Relaxed structures: R-3m SmSI(0001) on R-3m Ba3Nb2O8(01-12)

8 cells of SmSI(0001) on 3 of Ba3Nb2O8(01-12), with [10-10] along [01-1-1]; the film is strained by +0.3% and −1.1% in the plane and +0.7% along its normal. The learned potential PET-MAD placed the film on the substrate, for up to three pairs of terminations. DFT then relaxed up to 6 Å on each side of the interface, with the rest of the substrate held and the rest of the film rigid, and the same atoms of each slab alone.

The interface (36 Ba, 32 I, 24 Nb, 96 O, 32 S and 32 Sm atoms), relaxed in r2SCAN+rVV10:
252
Lattice="0 7.9162 0 -18.0182 0 0 0 0 53.76" pbc="T T F"
O -12.56 5.894 7.122
O -6.554 5.894 7.122
O -0.548 5.894 7.122
Ba -14.883 4.947 7.698
Ba -8.877 4.947 7.698
Ba -2.871 4.947 7.698
O -12.556 0.849 8.089
O -6.55 0.849 8.089
O -0.544 0.849 8.089
Nb -12.061 7.051 8.455
Nb -6.055 7.051 8.455
Nb -0.049 7.051 8.455
O -16.227 6.821 8.923
O -10.221 6.821 8.923
O -4.215 6.821 8.923
O -16.359 3.398 9.287
O -10.353 3.398 9.287
O -4.346 3.398 9.287
O -13.548 3.59 9.419
O -7.542 3.59 9.419
O -1.536 3.59 9.419
Ba -14.758 1.135 9.565
Ba -8.752 1.135 9.565
Ba -2.746 1.135 9.565
O -13.227 6.671 9.866
O -7.221 6.671 9.866
O -1.215 6.671 9.866
Nb -17.935 3.256 10.271
Nb -11.928 3.256 10.271
Nb -5.923 3.256 10.271
O -12.076 1.651 11.168
O -6.07 1.651 11.168
O -0.064 1.651 11.168
Ba -14.997 5.156 11.313
Ba -8.991 5.156 11.313
Ba -2.985 5.156 11.313
O -17.781 4.549 11.586
O -11.775 4.549 11.586
O -5.769 4.549 11.586
O -15.085 7.822 11.922
O -9.079 7.822 11.922
O -3.073 7.822 11.922
Ba -12.016 7.215 12.278
Ba -6.01 7.215 12.278
Ba -0.004 7.215 12.278
O -14.974 2.883 12.478
O -8.968 2.883 12.478
O -2.962 2.883 12.478
Nb -15.015 1.216 13.243
Nb -9.009 1.216 13.243
Nb -3.003 1.216 13.243
O -16.523 5.683 13.956
O -13.507 5.683 13.956
O -10.517 5.683 13.956
O -7.501 5.683 13.956
O -4.511 5.683 13.956
O -1.495 5.683 13.956
Ba -12.012 3.359 14.128
Ba -6.006 3.359 14.128
Ba 0 3.359 14.128
O -16.523 1.036 14.3
O -13.507 1.036 14.3
O -10.517 1.036 14.3
O -7.501 1.036 14.3
O -4.511 1.036 14.3
O -1.495 1.036 14.3
Nb -15.015 5.503 15.012
Nb -9.009 5.503 15.012
Nb -3.003 5.503 15.012
O -15.015 3.849 15.818
O -9.009 3.849 15.818
O -3.003 3.849 15.818
Ba -12.012 7.45 15.992
Ba -6.006 7.45 15.992
Ba 0 7.45 15.992
O -15.015 6.827 16.304
O -9.009 6.827 16.304
O -3.003 6.827 16.304
O -12.012 2.17 16.628
O -6.006 2.17 16.628
O 0 2.17 16.628
Ba -15.015 1.547 16.939
Ba -9.009 1.547 16.939
Ba -3.003 1.547 16.939
O -12.012 5.148 17.113
O -6.006 5.148 17.113
O 0 5.148 17.113
Nb -12.012 3.494 17.919
Nb -6.006 3.494 17.919
Nb 0 3.494 17.919
O -16.51 0.045 18.631
O -13.52 0.045 18.631
O -10.504 0.045 18.631
O -7.514 0.045 18.631
O -4.498 0.045 18.631
O -1.508 0.045 18.631
Ba -15.015 5.638 18.804
Ba -9.009 5.638 18.804
Ba -3.003 5.638 18.804
O -16.51 3.314 18.976
O -13.52 3.314 18.976
O -10.504 3.314 18.976
O -7.514 3.314 18.976
O -4.498 3.314 18.976
O -1.508 3.314 18.976
Nb -12.012 7.781 19.688
Nb -6.006 7.781 19.688
Nb 0 7.781 19.688
O -12.056 6.111 20.434
O -6.041 6.114 20.441
O -0.019 6.126 20.471
Ba -15.019 1.802 20.656
Ba -9.005 1.782 20.651
Ba -2.997 1.778 20.66
O -17.946 1.19 20.986
O -11.948 1.176 21.007
O -5.921 1.176 21.003
O -15.223 4.467 21.339
O -3.216 4.445 21.352
O -9.244 4.456 21.35
Ba -12.013 3.854 21.614
Ba -6.006 3.852 21.622
Ba -0.018 3.838 21.653
O -2.868 7.339 21.78
O -14.945 7.388 21.809
O -8.936 7.359 21.803
Nb -9.089 5.739 22.675
Nb -3.057 5.733 22.67
Nb -15.093 5.757 22.659
O -7.774 2.329 23.02
O -1.792 2.299 23.045
O -13.771 2.377 23.093
Ba -0.26 7.865 23.339
Ba -12.284 7.905 23.395
Ba -6.266 7.881 23.378
O -7.46 5.422 23.509
O -1.451 5.389 23.535
O -13.475 5.459 23.517
O -16.661 5.618 23.644
O -4.644 5.622 23.638
O -10.667 5.607 23.656
O -16.823 2.21 23.875
O -10.775 2.201 23.97
O -4.744 2.166 24.01
Nb -15.016 2.023 24.442
Nb -8.935 2.021 24.447
Nb -2.909 1.956 24.494
O -8.436 0.342 24.937
O -2.421 0.252 24.912
O -14.5 0.354 24.956
Ba -12.188 4.052 25.196
Ba -6.056 4.074 25.223
Ba -0.039 4.112 25.296
O -8.445 3.243 25.723
O -14.676 3.269 25.74
O -2.396 3.136 25.805
I -0.029 1.728 28.239
I -4.601 1.76 28.245
I -15.835 5.712 28.224
I -2.301 5.736 28.233
I -13.517 1.706 28.308
I -11.294 5.749 28.274
I -6.822 5.775 28.293
I -9.084 1.7 28.361
Sm -2.309 3.086 30.237
Sm -11.307 3.031 30.3
Sm -15.8 3.065 30.255
Sm -6.83 3.056 30.286
Sm -13.585 7.036 30.285
Sm -4.534 7.036 30.282
Sm -0.056 7.012 30.27
Sm -9.059 7.062 30.314
S -15.833 0.446 31.047
S -2.293 0.467 31.035
S -13.562 4.407 31.038
S -9.067 4.417 31.047
S -4.561 4.405 31.034
S -0.048 4.39 31.034
S -11.332 0.417 31.085
S -6.784 0.441 31.068
S -15.818 3.05 33.108
S -11.313 3.05 33.108
S -6.809 3.05 33.108
S -2.304 3.05 33.108
S -13.566 7.008 33.108
S -9.061 7.008 33.108
S -4.557 7.008 33.108
S -0.052 7.008 33.108
Sm -15.818 0.423 33.883
Sm -11.314 0.423 33.883
Sm -6.809 0.423 33.883
Sm -2.304 0.423 33.883
Sm -13.566 4.381 33.883
Sm -9.061 4.381 33.883
Sm -4.557 4.381 33.883
Sm -0.052 4.381 33.883
I -13.566 1.741 35.894
I -9.062 1.741 35.894
I -4.557 1.741 35.894
I -0.053 1.741 35.894
I -15.819 5.699 35.894
I -11.314 5.699 35.894
I -6.809 5.699 35.894
I -2.305 5.699 35.894
I -15.819 3.069 39.237
I -11.314 3.069 39.237
I -6.81 3.069 39.237
I -2.305 3.069 39.237
I -13.566 7.027 39.237
I -9.062 7.027 39.237
I -4.557 7.027 39.237
I -0.053 7.027 39.237
Sm -15.818 0.428 41.248
Sm -11.314 0.428 41.248
Sm -6.809 0.428 41.248
Sm -2.305 0.428 41.248
Sm -13.566 4.386 41.248
Sm -9.062 4.386 41.248
Sm -4.557 4.386 41.248
Sm -0.052 4.386 41.248
S -13.566 1.759 42.023
S -9.061 1.759 42.023
S -4.557 1.759 42.023
S -0.052 1.759 42.023
S -15.818 5.717 42.023
S -11.314 5.717 42.023
S -6.809 5.717 42.023
S -2.304 5.717 42.023
S -15.818 0.405 44.029
S -11.313 0.405 44.029
S -6.809 0.405 44.029
S -2.304 0.405 44.029
S -13.565 4.363 44.029
S -9.061 4.363 44.029
S -4.556 4.363 44.029
S -0.052 4.363 44.029
Sm -13.567 1.736 44.757
Sm -9.063 1.736 44.757
Sm -4.558 1.736 44.757
Sm -0.054 1.736 44.757
Sm -15.819 5.694 44.757
Sm -11.315 5.694 44.757
Sm -6.81 5.694 44.757
Sm -2.306 5.694 44.757
I -15.819 3.05 46.708
I -11.314 3.05 46.708
I -6.81 3.05 46.708
I -2.305 3.05 46.708
I -13.566 7.008 46.708
I -9.062 7.008 46.708
I -4.557 7.008 46.708
I -0.053 7.008 46.708

The strained slab of R-3m SmSI(0001) alone (32 I, 32 S and 32 Sm atoms), relaxed in r2SCAN+rVV10:
96
Lattice="0 7.9162 0 -18.0182 0 0 0 0 32" pbc="T T F"
I -13.561 1.788 6.704
I -9.057 1.788 6.704
I -4.552 1.788 6.704
I -0.048 1.788 6.704
I -15.814 5.746 6.704
I -11.309 5.746 6.704
I -6.805 5.746 6.704
I -2.3 5.746 6.704
Sm -15.814 3.103 8.711
Sm -11.309 3.103 8.711
Sm -6.804 3.103 8.711
Sm -2.3 3.103 8.711
Sm -13.561 7.061 8.711
Sm -9.057 7.061 8.711
Sm -4.552 7.061 8.711
Sm -0.048 7.061 8.711
S -15.813 0.479 9.485
S -11.309 0.479 9.485
S -6.804 0.479 9.485
S -2.3 0.479 9.485
S -13.561 4.437 9.485
S -9.057 4.437 9.485
S -4.552 4.437 9.485
S -0.048 4.437 9.485
S -15.813 3.083 11.544
S -11.309 3.083 11.544
S -6.804 3.083 11.544
S -2.3 3.083 11.544
S -13.561 7.041 11.544
S -9.056 7.041 11.544
S -4.552 7.041 11.544
S -0.047 7.041 11.544
Sm -15.813 0.455 12.319
Sm -11.309 0.455 12.319
Sm -6.804 0.455 12.319
Sm -2.3 0.455 12.319
Sm -13.561 4.413 12.319
Sm -9.056 4.413 12.319
Sm -4.552 4.413 12.319
Sm -0.047 4.413 12.319
I -13.561 1.773 14.329
I -9.057 1.773 14.329
I -4.552 1.773 14.329
I -0.048 1.773 14.329
I -15.814 5.731 14.329
I -11.309 5.731 14.329
I -6.805 5.731 14.329
I -2.3 5.731 14.329
I -15.814 3.101 17.673
I -11.309 3.101 17.673
I -6.805 3.101 17.673
I -2.3 3.101 17.673
I -13.562 7.059 17.673
I -9.057 7.059 17.673
I -4.553 7.059 17.673
I -0.048 7.059 17.673
Sm -15.813 0.461 19.684
Sm -11.309 0.461 19.684
Sm -6.804 0.461 19.684
Sm -2.3 0.461 19.684
Sm -13.561 4.418 19.684
Sm -9.057 4.418 19.684
Sm -4.552 4.418 19.684
Sm -0.048 4.418 19.684
S -13.561 1.791 20.459
S -9.057 1.791 20.459
S -4.552 1.791 20.459
S -0.048 1.791 20.459
S -15.813 5.749 20.459
S -11.309 5.749 20.459
S -6.804 5.749 20.459
S -2.3 5.749 20.459
S -15.813 0.437 22.464
S -11.308 0.437 22.464
S -6.804 0.437 22.464
S -2.299 0.437 22.464
S -13.561 4.395 22.464
S -9.056 4.395 22.464
S -4.552 4.395 22.464
S -0.047 4.395 22.464
Sm -13.562 1.768 23.193
Sm -9.058 1.768 23.193
Sm -4.553 1.768 23.193
Sm -0.049 1.768 23.193
Sm -15.815 5.726 23.193
Sm -11.31 5.726 23.193
Sm -6.806 5.726 23.193
Sm -2.301 5.726 23.193
I -15.814 3.082 25.144
I -11.309 3.082 25.144
I -6.805 3.082 25.144
I -2.3 3.082 25.144
I -13.562 7.041 25.144
I -9.057 7.041 25.144
I -4.553 7.041 25.144
I -0.048 7.041 25.144
